Relaxed structures: F-43m ZnS(111)A on Pnma ThS2(001)

8 cells of ZnS(111)A on 3 of ThS2(001), with [10-1] along [100]; the film is strained by −2.3% and −4.3% in the plane and +2.2% along its normal. The learned potential PET-MAD placed the film on the substrate, for up to three pairs of terminations. DFT then relaxed up to 6 Å on each side of the interface, with the rest of the substrate held and the rest of the film rigid, and the same atoms of each slab alone.

The interface (136 S, 36 Th and 64 Zn atoms), relaxed in r2SCAN+rVV10:
236
Lattice="0 7.2693 0 -12.856 0 0 0 0 64" pbc="T T F"
S -11.787 3.367 7.03
S -7.502 3.367 7.03
S -3.216 3.367 7.03
S -9.645 6.24 7.752
S -5.36 6.24 7.752
S -1.075 6.24 7.752
Th -9.647 1.849 7.878
Th -5.362 1.849 7.878
Th -1.076 1.849 7.878
S -11.786 0.915 9.337
S -7.501 0.915 9.337
S -3.215 0.915 9.337
Th -11.793 5.428 9.43
Th -7.507 5.428 9.43
Th -3.222 5.428 9.43
S -9.645 3.477 10.081
S -5.36 3.477 10.081
S -1.074 3.477 10.081
S -9.643 7.063 11.516
S -5.357 7.063 11.516
S -1.072 7.063 11.516
Th -11.785 1.782 11.963
Th -7.499 1.782 11.963
Th -3.214 1.782 11.963
S -11.785 4.651 12.294
S -7.499 4.651 12.294
S -3.214 4.651 12.294
S -9.642 2.619 13.502
S -5.357 2.619 13.502
S -1.071 2.619 13.502
Th -9.642 5.446 13.92
Th -5.357 5.446 13.92
Th -1.071 5.446 13.92
S -11.785 0.209 14.326
S -7.499 0.209 14.326
S -3.214 0.209 14.326
S -11.785 3.844 15.782
S -7.499 3.844 15.782
S -3.214 3.844 15.782
Th -9.642 1.812 16.188
Th -5.357 1.812 16.188
Th -1.071 1.812 16.188
S -9.642 6.253 16.606
S -5.357 6.253 16.606
S -1.071 6.253 16.606
S -11.785 1.016 17.814
S -7.499 1.016 17.814
S -3.214 1.016 17.814
Th -11.785 5.458 18.232
Th -7.499 5.458 18.232
Th -3.214 5.458 18.232
S -9.642 3.425 18.638
S -5.357 3.425 18.638
S -1.071 3.425 18.638
S -9.642 7.06 20.094
S -5.357 7.06 20.094
S -1.071 7.06 20.094
Th -11.785 1.823 20.5
Th -7.499 1.823 20.5
Th -3.214 1.823 20.5
S -11.785 4.651 20.918
S -7.499 4.651 20.918
S -3.214 4.651 20.918
S -9.642 2.619 22.126
S -5.357 2.619 22.126
S -1.071 2.619 22.126
Th -9.642 5.446 22.544
Th -5.357 5.446 22.544
Th -1.071 5.446 22.544
S -11.785 0.209 22.95
S -7.499 0.209 22.95
S -3.214 0.209 22.95
S -11.785 3.844 24.406
S -7.499 3.844 24.406
S -3.214 3.844 24.406
Th -9.642 1.812 24.812
Th -5.357 1.812 24.812
Th -1.071 1.812 24.812
S -9.642 6.253 25.23
S -5.357 6.253 25.23
S -1.071 6.253 25.23
S -11.785 1.016 26.438
S -7.499 1.016 26.438
S -3.214 1.016 26.438
Th -11.793 5.459 26.819
Th -7.48 5.458 26.856
Th -3.225 5.462 26.888
S -9.637 3.431 27.313
S -5.337 3.401 27.253
S -1.097 3.41 27.267
S -9.655 7.046 28.521
S -5.363 7.047 28.735
S -1.068 7.044 28.677
Th -11.814 1.82 29.131
Th -7.454 1.815 29.134
Th -3.24 1.84 29.122
S -11.901 4.565 29.485
S -7.318 4.564 29.529
S -3.293 4.601 29.585
Th -9.645 5.431 30.787
S -9.577 2.641 30.9
S -1.185 2.619 30.932
S -5.315 2.505 30.963
Th -1.071 5.499 31.131
S -11.689 0.048 31.262
S -7.611 7.21 31.274
S -3.202 7.248 31.32
Th -5.35 5.392 31.409
Zn -5.505 1.705 33.182
Zn -1.892 2.992 33.231
Zn -8.81 3.147 33.186
Zn -11.918 1.226 33.316
Zn -8.307 6.965 33.511
S -3.32 4.875 33.622
Zn -2.519 7.039 33.592
S -9.793 5.197 33.683
S -12.621 3.345 33.823
S -6.639 3.586 33.755
S -0.318 6.683 33.944
S -6.101 6.899 33.986
S -9.736 1.341 34.135
S -3.415 1.679 34.208
Zn -0.006 3.299 36.107
Zn -6.598 3.406 36.083
Zn -3.3 5.032 36.056
Zn -9.754 5.156 36.087
Zn -0.191 6.86 36.243
Zn -6.398 6.963 36.284
Zn -9.719 1.464 36.411
Zn -3.299 1.562 36.485
S -7.65 5.2 37.039
S -7.536 1.527 37.061
S -1.114 1.508 37.081
S -10.78 3.351 37.078
S -4.502 3.377 37.082
S -1.224 5.011 37.056
S -10.888 6.897 37.068
S -4.279 6.878 37.096
Zn -7.615 1.493 39.384
Zn -1.187 1.493 39.384
Zn -10.829 3.31 39.384
Zn -4.401 3.31 39.384
Zn -7.615 5.127 39.384
Zn -1.187 5.127 39.384
Zn -10.829 6.945 39.384
Zn -4.401 6.945 39.384
S -11.919 1.493 40.237
S -5.491 1.493 40.237
S -8.705 3.31 40.237
S -2.277 3.31 40.237
S -11.919 5.127 40.237
S -5.491 5.127 40.237
S -8.705 6.945 40.237
S -2.277 6.945 40.237
Zn -11.901 1.493 42.553
Zn -5.473 1.493 42.553
Zn -8.687 3.31 42.553
Zn -2.259 3.31 42.553
Zn -11.901 5.127 42.553
Zn -5.473 5.127 42.553
Zn -8.687 6.945 42.553
Zn -2.259 6.945 42.553
S -9.777 1.493 43.407
S -3.349 1.493 43.407
S -6.563 3.31 43.407
S -0.135 3.31 43.407
S -9.777 5.127 43.407
S -3.349 5.127 43.407
S -6.563 6.945 43.407
S -0.135 6.945 43.407
Zn -9.758 1.493 45.722
Zn -3.33 1.493 45.722
Zn -6.544 3.31 45.722
Zn -0.116 3.31 45.722
Zn -9.758 5.127 45.722
Zn -3.33 5.127 45.722
Zn -6.544 6.945 45.722
Zn -0.116 6.945 45.722
S -7.634 1.493 46.576
S -1.206 1.493 46.576
S -10.848 3.31 46.576
S -4.42 3.31 46.576
S -7.634 5.127 46.576
S -1.206 5.127 46.576
S -10.848 6.945 46.576
S -4.42 6.945 46.576
Zn -7.615 1.493 48.892
Zn -1.187 1.493 48.892
Zn -10.829 3.31 48.892
Zn -4.401 3.31 48.892
Zn -7.615 5.127 48.892
Zn -1.187 5.127 48.892
Zn -10.829 6.945 48.892
Zn -4.401 6.945 48.892
S -11.919 1.493 49.745
S -5.491 1.493 49.745
S -8.705 3.31 49.745
S -2.277 3.31 49.745
S -11.919 5.127 49.745
S -5.491 5.127 49.745
S -8.705 6.945 49.745
S -2.277 6.945 49.745
Zn -11.932 1.496 52.051
Zn -5.465 1.496 52.063
Zn -8.735 3.341 52.061
Zn -2.306 3.288 52.061
Zn -11.893 5.13 52.063
Zn -5.505 5.131 52.051
Zn -8.734 6.923 52.061
Zn -2.307 6.975 52.061
S -9.806 1.496 52.859
S -6.596 3.307 52.855
S -0.17 3.319 52.855
S -3.378 5.131 52.859
S -0.168 6.942 52.855
S -6.598 6.954 52.855
S -3.375 1.498 53.049
S -9.803 5.133 53.049
Zn -6.683 3.193 55.145
Zn -0.25 3.442 55.143
Zn -0.255 6.827 55.145
Zn -6.678 7.077 55.143
Zn -9.696 1.501 55.152
Zn -3.268 5.136 55.152
Zn -3.37 1.509 55.441
Zn -9.798 5.143 55.441
S -1.189 1.5 56.127
S -10.943 3.279 56.105
S -4.522 3.365 56.106
S -7.617 5.135 56.127
S -4.515 6.913 56.105
S -10.95 6.999 56.106
S -7.709 1.496 56.191
S -1.28 5.131 56.191
Zn -11.977 1.506 57.017
Zn -5.549 5.14 57.017

The strained slab of F-43m ZnS(111)A alone (64 S and 64 Zn atoms), relaxed in r2SCAN+rVV10:
128
Lattice="0 7.2693 0 -12.856 0 0 0 0 38.4" pbc="T T F"
Zn -11.985 1.494 7.56
Zn -2.126 3.183 7.561
Zn -8.553 3.438 7.562
Zn -5.557 5.129 7.559
Zn -8.553 6.818 7.562
Zn -2.126 7.073 7.562
S -9.717 1.494 7.735
S -3.512 1.493 7.666
S -6.391 3.104 7.672
S -12.82 3.518 7.673
S -9.938 5.128 7.666
S -3.289 5.128 7.735
S -12.82 6.739 7.673
S -6.391 7.153 7.673
Zn -3.325 1.494 9.99
Zn -6.507 3.294 9.994
Zn -0.079 3.329 9.995
Zn -9.753 5.129 9.99
Zn -0.079 6.928 9.995
Zn -6.507 6.964 9.994
Zn -9.731 1.494 10.1
Zn -3.303 5.129 10.1
S -7.598 1.494 10.903
S -1.181 1.494 10.863
S -10.826 3.32 10.902
S -4.398 3.303 10.902
S -7.608 5.129 10.863
S -1.171 5.129 10.903
S -10.826 6.937 10.902
S -4.398 6.955 10.902
Zn -7.618 1.495 13.206
Zn -1.19 1.495 13.206
Zn -10.832 3.312 13.206
Zn -4.404 3.312 13.206
Zn -7.618 5.129 13.206
Zn -1.19 5.129 13.206
Zn -10.832 6.947 13.206
Zn -4.404 6.947 13.206
S -11.922 1.495 14.06
S -5.494 1.495 14.06
S -8.708 3.312 14.06
S -2.28 3.312 14.06
S -11.922 5.129 14.06
S -5.494 5.129 14.06
S -8.708 6.947 14.06
S -2.28 6.947 14.06
Zn -11.904 1.495 16.376
Zn -5.476 1.495 16.376
Zn -8.69 3.312 16.376
Zn -2.262 3.312 16.376
Zn -11.904 5.129 16.376
Zn -5.476 5.129 16.376
Zn -8.69 6.947 16.376
Zn -2.262 6.947 16.376
S -9.78 1.495 17.229
S -3.352 1.495 17.229
S -6.566 3.312 17.229
S -0.138 3.312 17.229
S -9.78 5.129 17.229
S -3.352 5.129 17.229
S -6.566 6.947 17.229
S -0.138 6.947 17.229
Zn -9.761 1.495 19.545
Zn -3.333 1.495 19.545
Zn -6.547 3.312 19.545
Zn -0.119 3.312 19.545
Zn -9.761 5.129 19.545
Zn -3.333 5.129 19.545
Zn -6.547 6.947 19.545
Zn -0.119 6.947 19.545
S -7.637 1.495 20.399
S -1.209 1.495 20.399
S -10.851 3.312 20.399
S -4.423 3.312 20.399
S -7.637 5.129 20.399
S -1.209 5.129 20.399
S -10.851 6.947 20.399
S -4.423 6.947 20.399
Zn -7.618 1.495 22.715
Zn -1.19 1.495 22.715
Zn -10.832 3.312 22.715
Zn -4.404 3.312 22.715
Zn -7.618 5.129 22.715
Zn -1.19 5.129 22.715
Zn -10.832 6.947 22.715
Zn -4.404 6.947 22.715
S -11.922 1.495 23.568
S -5.494 1.495 23.568
S -8.708 3.312 23.568
S -2.28 3.312 23.568
S -11.922 5.129 23.568
S -5.494 5.129 23.568
S -8.708 6.947 23.568
S -2.28 6.947 23.568
Zn -11.935 1.498 25.873
Zn -5.468 1.498 25.886
Zn -8.738 3.343 25.884
Zn -2.309 3.291 25.884
Zn -11.896 5.132 25.886
Zn -5.508 5.133 25.873
Zn -8.737 6.925 25.884
Zn -2.31 6.978 25.884
S -9.809 1.499 26.681
S -6.599 3.309 26.678
S -0.172 3.322 26.678
S -3.381 5.133 26.681
S -0.171 6.944 26.678
S -6.601 6.956 26.678
S -3.378 1.5 26.871
S -9.806 5.135 26.871
Zn -9.699 1.504 28.975
Zn -6.686 3.195 28.967
Zn -0.253 3.445 28.966
Zn -3.271 5.138 28.975
Zn -0.258 6.829 28.967
Zn -6.681 7.079 28.966
Zn -3.373 1.511 29.264
Zn -9.801 5.146 29.264
S -1.192 1.502 29.949
S -10.946 3.281 29.928
S -4.525 3.367 29.929
S -7.62 5.137 29.949
S -4.518 6.915 29.928
S -10.953 7.001 29.929
S -7.712 1.498 30.014
S -1.284 5.133 30.014
Zn -11.98 1.508 30.84
Zn -5.552 5.143 30.84

The interface (136 S, 36 Th and 64 Zn atoms), relaxed in r2SCAN+rVV10:
236
Lattice="0 7.2693 0 -12.856 0 0 0 0 64" pbc="T T F"
S -11.787 3.367 6.726
S -7.502 3.367 6.726
S -3.216 3.367 6.726
S -9.645 6.24 7.447
S -5.36 6.24 7.447
S -1.075 6.24 7.447
Th -9.647 1.849 7.573
Th -5.362 1.849 7.573
Th -1.076 1.849 7.573
S -11.786 0.915 9.032
S -7.501 0.915 9.032
S -3.215 0.915 9.032
Th -11.793 5.428 9.126
Th -7.507 5.428 9.126
Th -3.222 5.428 9.126
S -9.645 3.477 9.776
S -5.36 3.477 9.776
S -1.074 3.477 9.776
S -9.643 7.063 11.212
S -5.357 7.063 11.212
S -1.072 7.063 11.212
Th -11.785 1.782 11.659
Th -7.499 1.782 11.659
Th -3.214 1.782 11.659
S -11.785 4.651 11.989
S -7.499 4.651 11.989
S -3.214 4.651 11.989
S -9.642 2.619 13.197
S -5.357 2.619 13.197
S -1.071 2.619 13.197
Th -9.642 5.446 13.615
Th -5.357 5.446 13.615
Th -1.071 5.446 13.615
S -11.785 0.209 14.021
S -7.499 0.209 14.021
S -3.214 0.209 14.021
S -11.785 3.844 15.478
S -7.499 3.844 15.478
S -3.214 3.844 15.478
Th -9.642 1.812 15.884
Th -5.357 1.812 15.884
Th -1.071 1.812 15.884
S -9.642 6.253 16.302
S -5.357 6.253 16.302
S -1.071 6.253 16.302
S -11.785 1.016 17.509
S -7.499 1.016 17.509
S -3.214 1.016 17.509
Th -11.785 5.458 17.927
Th -7.499 5.458 17.927
Th -3.214 5.458 17.927
S -9.642 3.425 18.333
S -5.357 3.425 18.333
S -1.071 3.425 18.333
S -9.642 7.06 19.79
S -5.357 7.06 19.79
S -1.071 7.06 19.79
Th -11.785 1.823 20.196
Th -7.499 1.823 20.196
Th -3.214 1.823 20.196
S -11.785 4.651 20.614
S -7.499 4.651 20.614
S -3.214 4.651 20.614
S -9.642 2.619 21.821
S -5.357 2.619 21.821
S -1.071 2.619 21.821
Th -9.642 5.446 22.239
Th -5.357 5.446 22.239
Th -1.071 5.446 22.239
S -11.785 0.209 22.645
S -7.499 0.209 22.645
S -3.214 0.209 22.645
S -11.785 3.844 24.102
S -7.499 3.844 24.102
S -3.214 3.844 24.102
Th -9.642 1.812 24.508
Th -5.357 1.812 24.508
Th -1.071 1.812 24.508
S -9.642 6.253 24.926
S -5.357 6.253 24.926
S -1.071 6.253 24.926
S -11.785 1.016 26.133
S -7.499 1.016 26.133
S -3.214 1.016 26.133
Th -11.792 5.442 26.514
Th -3.205 5.436 26.483
Th -7.497 5.456 26.508
S -9.613 3.424 26.947
S -5.44 3.427 26.934
S -1.012 3.426 26.904
S -5.375 7.039 28.378
S -1.069 7.008 28.401
S -9.683 7.086 28.453
Th -7.505 1.94 28.777
Th -11.815 1.802 28.933
Th -3.226 1.684 28.997
S -3.182 4.479 29.059
S -11.809 4.582 29.175
S -7.53 4.68 29.194
S -9.554 2.497 30.552
S -5.486 2.488 30.581
S -1.052 2.512 30.594
Th -5.245 5.332 30.641
Th -1.149 5.324 30.74
Th -9.712 5.386 30.707
S -3.199 7.208 31.263
S -12.008 7.199 31.535
S -7.42 6.731 31.817
S -3.285 4.204 32.411
S -11.245 4.154 32.714
Zn -0.133 0.369 33.69
Zn -6.852 0.264 33.897
Zn -3.514 2.417 33.949
Zn -10.184 2.459 34.13
Zn -3.505 5.791 34.088
Zn -0.144 4.04 34.435
Zn -10.226 5.608 34.402
S -4.657 0.452 34.69
S -7.954 2.129 34.801
S -1.348 2.127 34.757
Zn -6.768 4.005 34.789
S -11.018 0.424 34.906
S -1.323 5.942 34.876
S -7.99 5.839 35.068
S -4.619 4.047 35.265
S -11.079 3.93 35.672
Zn -4.679 0.41 37.092
Zn -1.469 2.169 37.141
Zn -11.113 0.413 37.234
Zn -7.912 2.15 37.212
Zn -1.454 5.878 37.24
Zn -7.908 5.857 37.386
Zn -4.667 4.021 37.544
Zn -11.108 4.004 37.883
S -2.596 0.402 38.098
S -9.02 0.403 38.178
S -12.282 2.113 38.242
S -5.798 2.146 38.156
S -2.472 4.012 38.154
S -12.229 5.925 38.235
S -5.756 5.914 38.181
S -8.875 3.979 38.254
Zn -8.997 0.386 40.51
Zn -2.569 0.386 40.51
Zn -12.211 2.203 40.51
Zn -5.783 2.203 40.51
Zn -8.997 4.021 40.51
Zn -2.569 4.021 40.51
Zn -12.211 5.838 40.51
Zn -5.783 5.838 40.51
S -6.873 0.386 41.363
S -0.445 0.386 41.363
S -10.087 2.203 41.363
S -3.659 2.203 41.363
S -6.873 4.021 41.363
S -0.445 4.021 41.363
S -10.087 5.838 41.363
S -3.659 5.838 41.363
Zn -6.854 0.386 43.679
Zn -0.426 0.386 43.679
Zn -10.068 2.203 43.679
Zn -3.64 2.203 43.679
Zn -6.854 4.021 43.679
Zn -0.426 4.021 43.679
Zn -10.068 5.838 43.679
Zn -3.64 5.838 43.679
S -11.158 0.386 44.532
S -4.73 0.386 44.532
S -7.944 2.203 44.532
S -1.516 2.203 44.532
S -11.158 4.021 44.532
S -4.73 4.021 44.532
S -7.944 5.838 44.532
S -1.516 5.838 44.532
Zn -11.14 0.386 46.849
Zn -4.712 0.386 46.849
Zn -7.926 2.203 46.849
Zn -1.498 2.203 46.849
Zn -11.14 4.021 46.849
Zn -4.712 4.021 46.849
Zn -7.926 5.838 46.849
Zn -1.498 5.838 46.849
S -9.016 0.386 47.702
S -2.588 0.386 47.702
S -12.23 2.203 47.702
S -5.802 2.203 47.702
S -9.016 4.021 47.702
S -2.588 4.021 47.702
S -12.23 5.838 47.702
S -5.802 5.838 47.702
Zn -8.997 0.386 50.018
Zn -2.569 0.386 50.018
Zn -12.211 2.203 50.018
Zn -5.783 2.203 50.018
Zn -8.997 4.021 50.018
Zn -2.569 4.021 50.018
Zn -12.211 5.838 50.018
Zn -5.783 5.838 50.018
S -6.873 0.386 50.871
S -0.445 0.386 50.871
S -10.087 2.203 50.871
S -3.659 2.203 50.871
S -6.873 4.021 50.871
S -0.445 4.021 50.871
S -10.087 5.838 50.871
S -3.659 5.838 50.871
Zn -6.894 0.375 53.184
Zn -0.466 0.407 53.184
Zn -10.101 2.208 53.185
Zn -3.654 2.208 53.182
Zn -6.894 4.042 53.184
Zn -0.466 4.01 53.184
Zn -10.082 5.843 53.182
Zn -3.673 5.843 53.185
S -11.199 0.376 54.047
S -4.771 0.406 54.047
S -7.96 2.209 54.047
S -1.549 2.209 54.021
S -11.199 4.041 54.047
S -4.771 4.01 54.047
S -7.977 5.844 54.021
S -1.532 5.843 54.047
Zn -4.576 0.059 56.313
Zn -11.003 0.725 56.312
Zn -8.398 2.215 56.3
Zn -1.559 2.214 56.348
Zn -11.004 3.693 56.313
Zn -4.575 4.359 56.312
Zn -7.987 5.848 56.348
Zn -1.97 5.849 56.3
S -9.053 0.353 57.31
S -2.629 0.44 57.31
S -12.333 2.208 57.298
S -2.626 3.987 57.31
S -9.057 4.075 57.31
S -5.905 5.843 57.298

The strained slab of F-43m ZnS(111)A alone (64 S and 64 Zn atoms), relaxed in r2SCAN+rVV10:
128
Lattice="0 7.2693 0 -12.856 0 0 0 0 38.4" pbc="T T F"
S -11.104 0.405 6.796
S -4.679 0.399 6.796
Zn -12.84 0.407 8.41
Zn -6.413 0.401 8.416
Zn -10.216 1.902 8.4
Zn -3.791 1.902 8.393
Zn -10.218 6.17 8.389
Zn -3.786 6.168 8.392
Zn -6.841 4.041 8.903
Zn -0.411 4.04 8.904
S -7.931 2.106 9.094
S -1.503 2.106 9.094
S -11.031 4.037 9.089
S -4.604 4.035 9.085
S -7.932 5.973 9.098
S -1.501 5.973 9.097
S -11.094 0.399 9.914
S -4.661 0.399 9.914
Zn -7.919 2.194 11.484
Zn -1.492 2.193 11.484
Zn -11.077 4.037 11.49
Zn -4.65 4.037 11.489
Zn -7.92 5.882 11.489
Zn -1.493 5.883 11.487
Zn -11.131 0.403 12.12
Zn -4.703 0.402 12.121
S -8.981 4.038 12.391
S -2.552 4.038 12.391
S -8.901 0.405 12.535
S -2.473 0.404 12.535
S -12.26 2.318 12.503
S -5.833 2.318 12.504
S -12.261 5.756 12.504
S -5.833 5.757 12.504
Zn -9.001 0.403 14.803
Zn -2.573 0.403 14.803
Zn -12.215 2.221 14.803
Zn -5.787 2.221 14.803
Zn -9.001 4.038 14.803
Zn -2.573 4.038 14.803
Zn -12.215 5.855 14.803
Zn -5.787 5.855 14.803
S -6.877 0.403 15.657
S -0.449 0.403 15.657
S -10.091 2.221 15.657
S -3.663 2.221 15.657
S -6.877 4.038 15.657
S -0.449 4.038 15.657
S -10.091 5.855 15.657
S -3.663 5.855 15.657
Zn -6.859 0.403 17.973
Zn -0.431 0.403 17.973
Zn -10.072 2.221 17.973
Zn -3.644 2.221 17.973
Zn -6.859 4.038 17.973
Zn -0.431 4.038 17.973
Zn -10.072 5.855 17.973
Zn -3.644 5.855 17.973
S -11.162 0.403 18.826
S -4.734 0.403 18.826
S -7.949 2.221 18.826
S -1.52 2.221 18.826
S -11.162 4.038 18.826
S -4.734 4.038 18.826
S -7.949 5.855 18.826
S -1.52 5.855 18.826
Zn -11.144 0.403 21.142
Zn -4.716 0.403 21.142
Zn -7.93 2.221 21.142
Zn -1.502 2.221 21.142
Zn -11.144 4.038 21.142
Zn -4.716 4.038 21.142
Zn -7.93 5.855 21.142
Zn -1.502 5.855 21.142
S -9.02 0.403 21.996
S -2.592 0.403 21.996
S -12.234 2.221 21.996
S -5.806 2.221 21.996
S -9.02 4.038 21.996
S -2.592 4.038 21.996
S -12.234 5.855 21.996
S -5.806 5.855 21.996
Zn -9.001 0.403 24.312
Zn -2.573 0.403 24.312
Zn -12.215 2.221 24.312
Zn -5.787 2.221 24.312
Zn -9.001 4.038 24.312
Zn -2.573 4.038 24.312
Zn -12.215 5.855 24.312
Zn -5.787 5.855 24.312
S -6.877 0.403 25.165
S -0.449 0.403 25.165
S -10.091 2.221 25.165
S -3.663 2.221 25.165
S -6.877 4.038 25.165
S -0.449 4.038 25.165
S -10.091 5.855 25.165
S -3.663 5.855 25.165
Zn -6.898 0.392 27.477
Zn -0.47 0.425 27.477
Zn -10.105 2.225 27.479
Zn -3.658 2.226 27.476
Zn -0.47 4.027 27.477
Zn -6.898 4.059 27.477
Zn -10.086 5.86 27.476
Zn -3.677 5.86 27.479
S -11.203 0.393 28.34
S -4.775 0.423 28.341
S -7.964 2.226 28.341
S -1.553 2.226 28.315
S -4.775 4.027 28.34
S -11.203 4.058 28.341
S -7.981 5.861 28.315
S -1.536 5.861 28.341
Zn -4.58 0.076 30.607
Zn -11.007 0.742 30.606
Zn -8.402 2.232 30.593
Zn -1.563 2.231 30.642
Zn -11.008 3.711 30.607
Zn -4.579 4.377 30.606
Zn -7.991 5.866 30.642
Zn -1.974 5.866 30.593
S -9.058 0.37 31.604
S -2.633 0.458 31.603
S -12.337 2.226 31.592
S -2.63 4.005 31.604
S -9.061 4.092 31.603
S -5.909 5.86 31.592
